Relaxed structures from a DFT study of interstitial H near the interface of SiO2 on Si(111)

They can include metastable forms and reference structures, such as a clean host or a free molecule. Learned potentials proposed many of the starting structures, and made any amorphous part.

A periodic cell (H7O85Si182, net moment 1 μB), relaxed in r2SCAN:
274
Lattice="11.5491 0 0 0 13.3358 0 -0.2515 0.7446 30.4363" pbc="T T T"
Si 7.606 0.198 0.641
Si 9.534 3.622 0.557
Si 11.43 0.284 0.677
Si 1.949 3.452 0.736
Si 0.025 6.892 0.731
Si 3.748 6.924 0.734
Si 5.605 10.333 0.684
Si 9.582 10.262 0.664
Si 3.771 0.386 0.765
Si 5.666 3.595 0.811
Si 7.61 6.849 0.841
Si 1.849 10.265 0.831
Si 7.587 9.164 1.343
Si 7.639 2.459 1.388
Si 11.452 2.506 1.435
Si 1.84 12.523 1.426
Si 1.89 5.714 1.488
Si 9.603 5.803 1.483
Si 3.761 9.142 1.52
Si 11.475 9.126 1.488
Si 5.666 12.523 1.496
Si 9.537 12.472 1.47
Si 5.654 5.812 1.577
Si 3.812 2.494 1.745
Si 7.641 2.467 3.781
Si 11.468 2.491 3.815
Si 9.581 5.799 3.84
Si 11.466 9.133 3.843
Si 7.614 9.154 3.75
Si 1.843 12.501 3.807
Si 9.545 12.477 3.826
Si 1.869 5.77 3.851
Si 5.682 5.816 3.911
Si 3.78 9.143 3.87
Si 5.686 12.496 3.852
Si 3.788 2.483 4.036
Si 9.551 1.365 4.608
Si 7.637 4.691 4.599
Si 11.484 4.691 4.648
Si 1.847 8.012 4.608
Si 9.525 8.034 4.603
Si 5.715 8.051 4.639
Si 3.756 11.379 4.625
Si 7.616 11.36 4.598
Si 11.474 11.368 4.602
Si 1.821 1.364 4.664
Si 5.739 1.362 4.672
Si 3.775 4.714 4.726
Si 1.832 1.358 7.021
Si 5.727 1.358 7.017
Si 9.552 1.365 6.972
Si 7.639 4.701 6.962
Si 11.484 4.698 6.998
Si 1.853 8.023 6.965
Si 5.715 8.046 6.995
Si 9.541 8.034 6.975
Si 3.768 11.374 6.989
Si 7.628 11.358 6.964
Si 11.472 11.367 6.964
Si 3.78 4.708 7.054
Si 7.641 0.236 7.775
Si 11.454 0.241 7.79
Si 3.777 0.259 7.789
Si 1.846 3.586 7.798
Si 5.724 3.59 7.771
Si 9.551 3.588 7.758
Si 3.781 6.938 7.781
Si 7.625 6.919 7.782
Si 11.475 6.928 7.762
Si 1.837 10.245 7.752
Si 5.7 10.268 7.774
Si 9.551 10.256 7.768
Si 1.853 3.588 10.144
Si 5.734 3.59 10.117
Si 9.555 3.594 10.108
Si -0.058 6.929 10.124
Si 3.784 6.927 10.129
Si 7.627 6.925 10.148
Si 1.834 10.238 10.108
Si 5.707 10.265 10.133
Si 9.557 10.261 10.137
Si 7.635 13.572 10.128
Si 3.781 0.259 10.157
Si 11.453 13.575 10.15
Si -0.087 2.476 10.899
Si 3.802 2.508 10.9
Si 7.649 2.459 10.897
Si 1.865 5.811 10.923
Si 5.694 5.8 10.923
Si 9.567 5.82 10.895
Si 3.769 9.152 10.887
Si 7.634 9.158 10.926
Si 1.84 12.454 10.892
Si 5.71 12.478 10.943
Si -0.085 9.136 10.951
Si 9.529 12.471 10.972
Si -0.079 2.478 13.243
Si 3.82 2.535 13.248
Si 7.667 2.455 13.246
Si 9.587 5.824 13.242
Si 3.766 9.149 13.229
Si 1.834 12.438 13.239
Si 1.881 5.81 13.286
Si 5.692 5.79 13.284
Si -0.095 9.127 13.331
Si 7.642 9.163 13.29
Si 5.711 12.48 13.311
Si 9.506 12.48 13.348
Si 1.889 1.363 13.858
Si 7.668 4.689 13.948
Si 5.719 1.397 14.033
Si -0.051 4.696 14.038
Si 5.698 8.039 13.963
Si 3.77 11.353 14.037
Si 9.575 1.38 14.132
Si 1.87 8.029 14.064
Si 9.515 8.006 14.139
Si -0.116 11.365 14.081
Si 3.772 4.721 14.198
Si 7.592 11.349 14.207
Si 1.93 1.341 16.143
Si 7.699 4.655 16.262
Si 5.694 8.039 16.28
Si 5.717 1.408 16.376
Si -0.017 4.71 16.387
Si 1.885 8.033 16.419
Si 3.743 11.34 16.385
Si 11.378 11.358 16.44
Si 9.607 1.404 16.527
Si 9.479 7.941 16.535
Si 3.776 4.728 16.647
Si 7.552 11.329 16.634
Si 3.8 13.58 17.047
Si 1.77 10.271 17.109
Si 0.069 13.617 17.084
Si 1.816 3.448 17.168
Si 5.806 3.636 17.171
Si 7.451 6.787 17.17
Si -0.037 6.926 17.184
Si 7.608 13.644 17.191
Si 9.62 3.675 17.257
Si 3.854 7.046 17.324
Si 5.557 10.152 17.294
Si 9.496 10.155 17.321
H 3.755 13.613 18.527
O 1.522 2.995 18.747
O 6.918 6.468 18.726
O 1.658 10.308 18.742
O 0.541 13.787 18.668
O 7.418 0.545 18.816
O 6.155 3.867 18.778
O 9.736 3.908 18.898
O 4.134 7.437 18.929
O 5.239 9.848 18.908
O 9.568 9.925 18.969
Si 0.163 6.829 19.515
Si 1.193 1.634 19.566
Si 6.566 5.17 19.663
H 1.2 5.844 19.899
Si 4.534 8.723 19.873
O 10.244 6.287 20.051
O 0.595 8.292 20.129
O 7.984 11.666 20.056
Si 9.525 4.83 20.228
Si 1.614 9.565 20.167
Si 8.029 13.273 20.166
O 2.536 1.092 20.283
Si 8.907 10.379 20.374
O 9.539 13.792 20.363
O 7.931 4.903 20.487
O 3.138 9.186 20.547
O 0.123 1.921 20.736
O 5.306 5.376 20.67
O 5.532 8.486 21.15
O 7.989 9.243 21.06
O 1.116 10.659 21.236
O 10.046 10.748 21.436
O 7.198 13.752 21.431
Si 10.636 0.906 21.453
O 4.774 1.393 21.543
O 10.156 4.179 21.546
Si 3.176 1.466 21.709
Si -0.12 11.305 22.029
O -0.143 12.918 21.96
O 2.725 2.963 22.147
Si 6.71 9.171 22.053
Si 5.183 5.522 22.278
Si 6.032 0.878 22.403
O 1.37 6.809 22.599
O 6.307 10.649 22.585
O 10.008 1.794 22.663
O 6.629 6.114 22.671
O 3.928 6.451 22.748
Si 10.44 3.354 22.891
O 2.664 13.774 22.862
H 0.585 7.213 22.975
O 5.113 4.116 23.075
O 0.433 3.417 23.275
O 5.563 12.999 23.333
O 6.618 2.024 23.362
Si 2.001 3.388 23.541
O 7.091 8.426 23.462
Si 2.548 6.346 23.614
O -0.005 10.841 23.558
Si 6.037 11.572 23.882
Si 7.014 6.906 24.011
Si 5.995 3.281 24.137
O 9.701 4.032 24.144
O 2.457 4.812 24.087
Si 2.281 0.706 24.422
O 8.416 6.347 24.628
O 2.369 2.296 24.675
O 0.756 13.608 24.678
O 7.22 4.077 24.794
O 4.818 11.035 24.792
O 7.337 11.745 24.847
H 9.858 13.094 24.851
O 2.38 7.165 25.011
Si 0.708 10.586 24.972
O 2.291 10.876 24.952
Si 8.636 4.782 25.066
O 5.784 6.62 25.051
O 0.57 9.025 25.311
O 5.035 2.839 25.358
O 3.31 13.238 25.375
Si 3.548 11.649 25.583
Si 11.1 13.074 25.62
O -0.005 11.56 26.046
Si 1.474 7.944 26.099
Si 7.546 11.975 26.44
O 9.065 4.678 26.622
Si 5.728 6.264 26.637
O 7.522 13.544 26.825
O 10.923 0.659 26.926
Si 5.088 3.245 26.922
O 8.948 11.297 26.89
O 5.801 4.7 27.028
O 0.354 7.127 26.964
O 7.036 7.029 27.155
O 2.478 8.602 27.19
O 3.776 11.418 27.17
O 4.356 6.789 27.277
O 6.377 11.247 27.255
O 3.627 3.32 27.581
O 5.904 2.115 27.727
O 8.469 2.425 27.804
O 10.917 3.176 27.792
O 10.639 9.373 27.799
O 1.546 1.795 27.898
Si 9.402 3.727 27.89
Si 7.3 1.347 27.951
Si -0.053 1.679 28.025
Si 3.763 8.079 28.026
O 4.91 9.21 28.041
Si 5.034 10.818 28
O 9.471 7.051 28.086
Si 10.912 7.782 28.075
Si 9.315 10.273 28.086
Si 7.972 7.625 28.291
O 8.073 9.238 28.252
H 1.088 12.106 28.42
H 1.72 12.494 28.38
Si 2.676 2.639 28.683
O 9.206 4.447 29.333
O 7.32 14.053 29.438
O 11.062 1.101 29.471
O 0.016 7.601 29.535
O 3.368 7.677 29.528
O 9.474 11.114 29.454
O 5.081 11.354 29.513
O 3.493 1.568 29.6
O 1.98 3.817 29.575
O 7.277 7.213 29.674
H 5.251 4.36 29.766

A periodic cell (H7O85Si182, charge +1), relaxed in r2SCAN:
274
Lattice="11.5491 0 0 0 13.3358 0 -0.2515 0.7446 30.4363" pbc="T T T"
Si 7.612 0.193 0.626
Si 9.55 3.63 0.556
Si 11.43 0.284 0.69
Si 1.955 3.437 0.714
Si 0.034 6.891 0.715
Si 3.772 6.95 0.729
Si 1.857 10.28 0.726
Si 5.611 10.312 0.743
Si 9.582 10.258 0.667
Si 3.773 0.378 0.767
Si 5.677 3.597 0.788
Si 7.62 6.854 0.846
Si 7.649 2.459 1.367
Si 11.459 2.508 1.436
Si 1.909 5.713 1.448
Si 7.6 9.159 1.371
Si 1.841 12.525 1.438
Si 9.613 5.807 1.481
Si 11.49 9.129 1.469
Si 5.673 12.524 1.493
Si 9.537 12.468 1.47
Si 5.664 5.811 1.569
Si 3.744 9.152 1.551
Si 3.824 2.496 1.724
Si 7.647 2.467 3.766
Si 11.473 2.491 3.814
Si 1.88 5.77 3.824
Si 9.587 5.802 3.836
Si 11.479 9.139 3.827
Si 7.618 9.155 3.77
Si 1.844 12.496 3.813
Si 9.545 12.477 3.827
Si 5.685 5.815 3.903
Si 3.771 9.151 3.889
Si 5.69 12.494 3.853
Si 3.793 2.481 4.019
Si 9.553 1.367 4.603
Si 7.642 4.691 4.59
Si 11.494 4.695 4.636
Si 1.845 8.006 4.608
Si 5.711 8.05 4.635
Si 9.539 8.038 4.595
Si 3.759 11.386 4.637
Si 7.618 11.363 4.605
Si 11.473 11.368 4.604
Si 1.826 1.363 4.654
Si 5.744 1.365 4.662
Si 3.778 4.712 4.714
Si 1.835 1.358 7.014
Si 5.729 1.36 7.01
Si 9.553 1.366 6.968
Si 3.781 4.708 7.044
Si 7.641 4.701 6.954
Si 11.49 4.701 6.989
Si 1.853 8.021 6.965
Si 5.714 8.047 6.991
Si 9.548 8.038 6.969
Si 3.77 11.378 6.998
Si 7.63 11.361 6.969
Si 11.473 11.368 6.965
Si 9.555 3.591 7.749
Si 1.838 10.245 7.749
Si 7.642 0.239 7.773
Si 11.456 0.243 7.784
Si 3.78 0.263 7.789
Si 1.849 3.585 7.79
Si 5.726 3.592 7.763
Si 3.781 6.937 7.776
Si 7.628 6.922 7.77
Si 11.477 6.927 7.761
Si 5.702 10.268 7.774
Si 9.553 10.258 7.767
Si 1.853 3.589 10.138
Si 5.734 3.592 10.11
Si 9.556 3.596 10.101
Si -0.058 6.93 10.122
Si 3.784 6.929 10.124
Si 7.628 6.928 10.139
Si 1.833 10.239 10.106
Si 5.707 10.266 10.133
Si 9.558 10.263 10.136
Si 7.635 13.575 10.126
Si 11.454 13.577 10.146
Si 3.781 0.262 10.157
Si -0.088 2.478 10.893
Si 3.802 2.511 10.896
Si 7.649 2.462 10.89
Si 1.865 5.813 10.918
Si 5.695 5.803 10.915
Si 9.566 5.822 10.888
Si -0.085 9.138 10.948
Si 3.768 9.153 10.884
Si 7.634 9.159 10.922
Si 1.84 12.456 10.888
Si 5.71 12.48 10.94
Si 9.529 12.473 10.968
Si -0.081 2.48 13.238
Si 3.818 2.537 13.244
Si 7.665 2.458 13.24
Si 9.585 5.826 13.236
Si 3.764 9.152 13.225
Si 1.832 12.44 13.236
Si 1.88 5.813 13.282
Si 5.69 5.793 13.276
Si -0.096 9.129 13.328
Si 7.64 9.165 13.286
Si 5.709 12.481 13.309
Si 9.505 12.482 13.345
Si 1.886 1.365 13.853
Si 7.666 4.692 13.939
Si 5.717 1.398 14.027
Si -0.053 4.698 14.031
Si 5.695 8.042 13.956
Si 3.768 11.355 14.035
Si 9.571 1.382 14.127
Si 1.868 8.032 14.061
Si 9.512 8.008 14.131
Si 11.431 11.367 14.078
Si 3.771 4.724 14.19
Si 7.591 11.351 14.203
Si 1.924 1.343 16.138
Si 7.694 4.658 16.254
Si 5.689 8.043 16.274
Si 5.711 1.411 16.371
Si -0.019 4.711 16.38
Si 1.882 8.038 16.418
Si 3.739 11.344 16.385
Si 11.374 11.36 16.439
Si 9.599 1.406 16.524
Si 9.475 7.943 16.526
Si 3.773 4.731 16.638
Si 7.55 11.331 16.633
Si 3.795 13.585 17.044
Si 1.766 10.276 17.111
Si 0.061 13.62 17.079
Si 1.814 3.452 17.16
Si 5.801 3.639 17.161
Si 9.615 3.679 17.246
Si 7.447 6.791 17.159
Si -0.043 6.929 17.174
Si 7.6 13.646 17.191
Si 3.85 7.048 17.317
Si 5.555 10.155 17.29
Si 9.493 10.153 17.32
H 3.749 13.622 18.525
O 1.528 2.998 18.744
O 6.915 6.474 18.717
O 1.651 10.319 18.748
O 0.527 13.791 18.668
O 7.404 0.543 18.821
O 6.148 3.87 18.771
O 9.732 3.914 18.889
O 4.13 7.438 18.927
O 5.241 9.85 18.909
O 9.565 9.913 18.972
Si 0.157 6.833 19.502
Si 1.182 1.64 19.557
Si 6.564 5.174 19.647
H 1.194 5.847 19.888
Si 4.53 8.724 19.864
O 10.241 6.293 20.051
O 0.591 8.293 20.127
O 7.986 11.659 20.054
Si 9.518 4.837 20.214
Si 1.612 9.562 20.165
Si 8.016 13.265 20.165
O 2.515 1.092 20.295
Si 8.908 10.373 20.372
O 9.516 13.803 20.38
O 7.924 4.909 20.479
O 3.137 9.188 20.548
O 0.112 1.935 20.729
O 5.306 5.382 20.663
O 7.989 9.252 21.084
O 5.526 8.49 21.151
O 1.12 10.648 21.254
Si 10.631 0.917 21.447
O 10.045 10.749 21.441
O 7.172 13.702 21.442
O 10.141 4.181 21.537
O 4.758 1.382 21.556
Si 3.162 1.474 21.709
O -0.138 12.928 21.944
Si -0.121 11.316 22.015
Si 6.7 9.166 22.056
O 2.724 2.97 22.159
Si 5.191 5.528 22.266
Si 6.023 0.874 22.405
O 1.391 6.815 22.567
O 6.277 10.643 22.606
O 10.023 1.797 22.675
O 6.638 6.116 22.67
O 3.943 6.465 22.744
Si 10.433 3.367 22.881
H 0.558 7.134 22.919
O 2.653 13.789 22.882
O 5.119 4.122 23.07
O 6.626 2.025 23.346
O 0.427 3.463 23.265
O 5.546 13.009 23.37
Si 1.991 3.424 23.536
O 7.07 8.431 23.477
Si 2.558 6.362 23.594
O -0.008 10.89 23.566
Si 6.067 11.588 23.883
Si 7.005 6.906 24.013
Si 6 3.28 24.124
O 9.69 4.039 24.135
O 2.468 4.835 24.091
Si 2.227 0.758 24.415
O 8.403 6.35 24.644
O 2.334 2.333 24.688
O 0.717 13.638 24.681
O 7.214 4.069 24.811
O 7.371 11.758 24.836
O 2.309 10.841 24.941
O 4.864 11.069 24.873
H 9.847 13.023 24.864
O 5.768 6.613 25.049
O 2.378 7.189 24.99
Si 0.697 10.587 24.961
Si 8.633 4.782 25.068
O 5.029 2.81 25.331
O 0.554 9.033 25.297
O 3.246 13.263 25.398
Si 3.531 11.693 25.466
Si 11.086 13.065 25.633
Si 1.457 7.942 26.076
O 0.07 11.578 26.075
Si 7.605 12.032 26.415
O 9.083 4.676 26.619
Si 5.703 6.236 26.627
O 7.59 13.593 26.794
Si 5.069 3.211 26.898
O 0.342 7.126 26.942
O 8.971 11.312 26.882
O 10.887 13.975 26.939
O 5.757 4.674 27.017
O 7.007 6.99 27.168
O 2.458 8.619 27.17
O 6.378 11.363 27.233
O 3.776 11.519 27.202
O 4.326 6.769 27.266
O 3.605 3.249 27.551
O 5.9 2.084 27.696
O 10.929 3.159 27.788
O 4.915 9.227 27.808
O 10.629 9.371 27.785
H 3.212 12.085 27.754
O 1.539 1.71 27.894
O 8.461 2.463 27.855
Si 9.424 3.746 27.899
Si 7.314 1.363 27.952
Si -0.068 1.656 28.034
Si 3.759 8.085 27.974
Si 5.162 10.775 28.027
O 9.456 7.061 28.067
Si 10.903 7.779 28.061
Si 9.305 10.265 28.073
O 8.038 9.245 28.163
Si 7.956 7.627 28.27
Si 2.666 2.582 28.671
O 9.256 4.486 29.33
O 9.434 11.088 29.448
O 7.309 14.024 29.417
O 11.06 1.076 29.478
O 0.016 7.598 29.512
O 3.454 7.818 29.514
O 5.061 11.258 29.525
O 3.489 1.5 29.576
O 1.971 3.76 29.554
H 5.257 4.364 29.742
O 7.272 7.267 29.668
H 1.655 10.982 29.662

A periodic cell (H7O85Si182, charge -1), relaxed in r2SCAN:
274
Lattice="11.5491 0 0 0 13.3358 0 -0.2515 0.7446 30.4363" pbc="T T T"
Si 1.849 10.24 0.369
Si 9.528 3.62 0.571
Si 7.606 0.194 0.659
Si 11.472 0.258 0.685
Si 9.614 10.244 0.683
Si 5.581 10.319 0.699
Si 3.726 0.364 0.769
Si 1.943 3.468 0.756
Si 5.654 3.595 0.83
Si 0.026 6.933 0.751
Si 3.737 6.961 0.755
Si 7.605 6.851 0.854
Si 7.589 9.17 1.346
Si 7.632 2.459 1.4
Si 11.452 2.49 1.432
Si 1.843 12.39 1.379
Si 1.884 5.729 1.498
Si 9.608 5.811 1.481
Si 0.033 9.188 1.456
Si 3.651 9.205 1.473
Si 5.651 12.523 1.486
Si 9.548 12.469 1.463
Si 5.639 5.82 1.581
Si 3.799 2.478 1.747
Si 7.615 9.149 3.748
Si 7.638 2.466 3.79
Si 11.469 2.489 3.813
Si 9.579 5.802 3.838
Si 3.775 9.146 3.822
Si 11.471 9.136 3.806
Si 1.843 12.49 3.76
Si 5.679 12.492 3.844
Si 9.551 12.473 3.82
Si 1.866 5.779 3.857
Si 5.68 5.821 3.913
Si 3.78 2.481 4.038
Si 1.818 1.343 4.648
Si 9.551 1.361 4.604
Si 7.635 4.694 4.598
Si 11.482 4.69 4.644
Si 1.847 8.026 4.6
Si 9.537 8.042 4.591
Si 5.701 8.061 4.625
Si 3.746 11.372 4.612
Si 7.615 11.361 4.586
Si 11.483 11.363 4.591
Si 5.733 1.358 4.669
Si 3.772 4.714 4.723
Si 1.829 1.355 7.008
Si 5.723 1.356 7.014
Si 9.551 1.363 6.969
Si 7.637 4.702 6.961
Si 11.482 4.697 6.994
Si 1.853 8.024 6.956
Si 5.712 8.046 6.982
Si 9.54 8.033 6.964
Si 3.765 11.372 6.976
Si 7.627 11.357 6.954
Si 11.472 11.366 6.953
Si 3.777 4.707 7.05
Si 1.835 10.245 7.747
Si 7.639 0.234 7.77
Si 11.453 0.237 7.785
Si 3.773 0.255 7.782
Si 1.844 3.581 7.791
Si 5.722 3.589 7.767
Si 9.549 3.587 7.755
Si 3.779 6.939 7.775
Si 7.623 6.922 7.777
Si 11.475 6.929 7.756
Si 5.698 10.267 7.766
Si 9.551 10.255 7.759
Si 1.852 3.587 10.138
Si 5.732 3.588 10.113
Si 9.553 3.593 10.106
Si -0.06 6.927 10.118
Si 3.783 6.926 10.124
Si 7.625 6.924 10.143
Si 1.832 10.237 10.104
Si 5.705 10.264 10.126
Si 9.556 10.259 10.129
Si 7.633 13.57 10.123
Si 11.451 13.574 10.145
Si 3.778 0.257 10.151
Si -0.089 2.474 10.896
Si 3.8 2.505 10.897
Si 7.647 2.457 10.895
Si 1.863 5.81 10.92
Si 5.692 5.799 10.921
Si 9.565 5.819 10.893
Si -0.087 9.134 10.947
Si 3.767 9.15 10.884
Si 7.632 9.157 10.922
Si 1.838 12.452 10.889
Si 5.707 12.476 10.938
Si 9.527 12.468 10.968
Si -0.081 2.477 13.24
Si 3.818 2.532 13.245
Si 7.665 2.454 13.244
Si 9.585 5.823 13.241
Si 3.765 9.146 13.226
Si 1.832 12.436 13.236
Si 1.879 5.807 13.283
Si 5.689 5.788 13.282
Si -0.097 9.124 13.327
Si 7.64 9.161 13.287
Si 5.709 12.478 13.307
Si 9.504 12.478 13.344
Si 1.887 1.361 13.858
Si 7.666 4.687 13.949
Si 5.717 1.395 14.033
Si -0.053 4.694 14.039
Si 5.696 8.037 13.963
Si 3.768 11.351 14.034
Si 9.573 1.378 14.131
Si 1.868 8.027 14.062
Si 9.512 8.005 14.14
Si 11.431 11.363 14.078
Si 3.77 4.719 14.197
Si 7.59 11.347 14.203
Si 1.928 1.339 16.142
Si 7.697 4.653 16.265
Si 5.693 8.036 16.281
Si 5.716 1.406 16.377
Si -0.019 4.706 16.389
Si 1.883 8.03 16.418
Si 3.741 11.338 16.382
Si 11.376 11.356 16.437
Si 9.605 1.401 16.527
Si 9.477 7.94 16.538
Si 3.774 4.725 16.648
Si 7.549 11.326 16.631
Si 3.799 13.577 17.047
Si 1.768 10.268 17.107
Si 0.067 13.614 17.084
Si 1.814 3.444 17.172
Si 5.804 3.634 17.174
Si 7.449 6.785 17.175
Si -0.039 6.923 17.186
Si 7.607 13.64 17.191
Si 9.618 3.672 17.261
Si 3.851 7.044 17.326
Si 5.555 10.149 17.294
Si 9.494 10.156 17.324
H 3.754 13.609 18.527
O 6.916 6.464 18.732
O 1.658 10.304 18.741
O 0.539 13.78 18.669
O 7.418 0.536 18.818
O 1.522 2.988 18.751
O 6.152 3.865 18.783
O 9.734 3.903 18.903
O 4.13 7.436 18.933
O 5.235 9.847 18.91
O 9.566 9.938 18.973
Si 0.16 6.827 19.517
Si 1.192 1.625 19.569
Si 6.564 5.167 19.67
H 1.198 5.843 19.904
Si 4.532 8.722 19.876
O 10.242 6.284 20.054
O 0.592 8.291 20.131
O 7.974 11.665 20.078
Si 9.524 4.826 20.233
Si 1.61 9.565 20.168
Si 8.028 13.273 20.172
O 2.534 1.081 20.285
Si 8.904 10.378 20.382
O 9.543 13.781 20.36
O 7.93 4.899 20.492
O 3.135 9.186 20.55
O 0.122 1.912 20.739
O 5.303 5.372 20.677
O 7.99 9.233 21.056
O 5.531 8.486 21.151
O 1.109 10.662 21.231
O 10.043 10.742 21.447
O 7.206 13.778 21.432
Si 10.633 0.9 21.457
O 4.774 1.39 21.54
O 10.159 4.178 21.551
Si 3.175 1.457 21.711
Si -0.122 11.299 22.04
O -0.15 12.913 21.971
O 2.72 2.954 22.143
Si 6.713 9.166 22.055
Si 5.177 5.52 22.286
Si 6.03 0.879 22.407
O 1.361 6.816 22.61
O 6.321 10.646 22.583
O 9.995 1.791 22.658
O 6.622 6.114 22.675
O 3.92 6.448 22.754
Si 10.436 3.348 22.898
O 2.669 13.764 22.863
H 0.595 7.246 22.994
O 5.106 4.112 23.08
O 0.43 3.391 23.279
O 5.568 12.988 23.319
O 6.599 2.019 23.38
Si 1.999 3.376 23.541
O 7.093 8.421 23.463
Si 2.54 6.343 23.623
O 0.004 10.826 23.562
Si 6.044 11.566 23.883
Si 7.013 6.902 24.018
O 9.703 4.031 24.149
O 2.445 4.805 24.079
Si 5.986 3.284 24.151
Si 2.293 0.694 24.429
O 8.42 6.345 24.622
O 2.383 2.286 24.671
O 0.77 13.597 24.685
O 7.222 4.079 24.784
O 4.817 11.023 24.773
O 7.342 11.747 24.848
H 9.87 13.104 24.859
O 2.373 7.152 25.022
Si 0.711 10.583 24.985
O 2.292 10.879 24.957
Si 8.636 4.782 25.073
O 5.788 6.616 25.059
O 0.579 9.02 25.317
O 5.03 2.86 25.377
O 3.33 13.229 25.374
Si 3.56 11.636 25.589
Si 11.108 13.078 25.635
O -0.012 11.558 26.048
Si 1.475 7.938 26.117
Si 7.545 11.961 26.449
O 9.056 4.683 26.626
Si 5.737 6.272 26.652
O 7.496 13.527 26.84
O 10.935 0.682 26.924
Si 5.095 3.261 26.947
O 8.952 11.297 26.897
O 5.83 4.707 27.039
O 0.35 7.125 26.976
O 7.043 7.049 27.155
O 2.487 8.591 27.197
O 6.379 11.2 27.232
O 3.799 11.395 27.166
O 4.361 6.787 27.283
O 3.64 3.362 27.608
O 5.896 2.112 27.736
O 8.455 2.422 27.77
O 10.897 3.189 27.804
O 10.636 9.368 27.798
O 1.545 1.873 27.866
Si 9.38 3.727 27.899
Si 7.292 1.343 27.96
Si -0.046 1.701 28.032
Si 5.045 10.802 28.017
H 1.76 12.845 27.961
O 9.47 7.049 28.098
Si 10.912 7.783 28.094
Si 3.76 8.067 28.054
O 4.908 9.196 28.079
Si 9.322 10.277 28.102
Si 7.974 7.631 28.307
O 8.079 9.241 28.266
H 1.469 12.277 28.343
Si 2.672 2.676 28.697
O 9.167 4.434 29.342
O 7.331 0.732 29.449
O 11.098 1.107 29.474
O 0.012 7.595 29.549
O 3.363 7.637 29.542
O 9.47 11.118 29.465
O 5.133 11.365 29.513
O 3.464 1.585 29.605
O 1.977 3.852 29.588
O 7.271 7.213 29.682
H 5.25 4.356 29.783
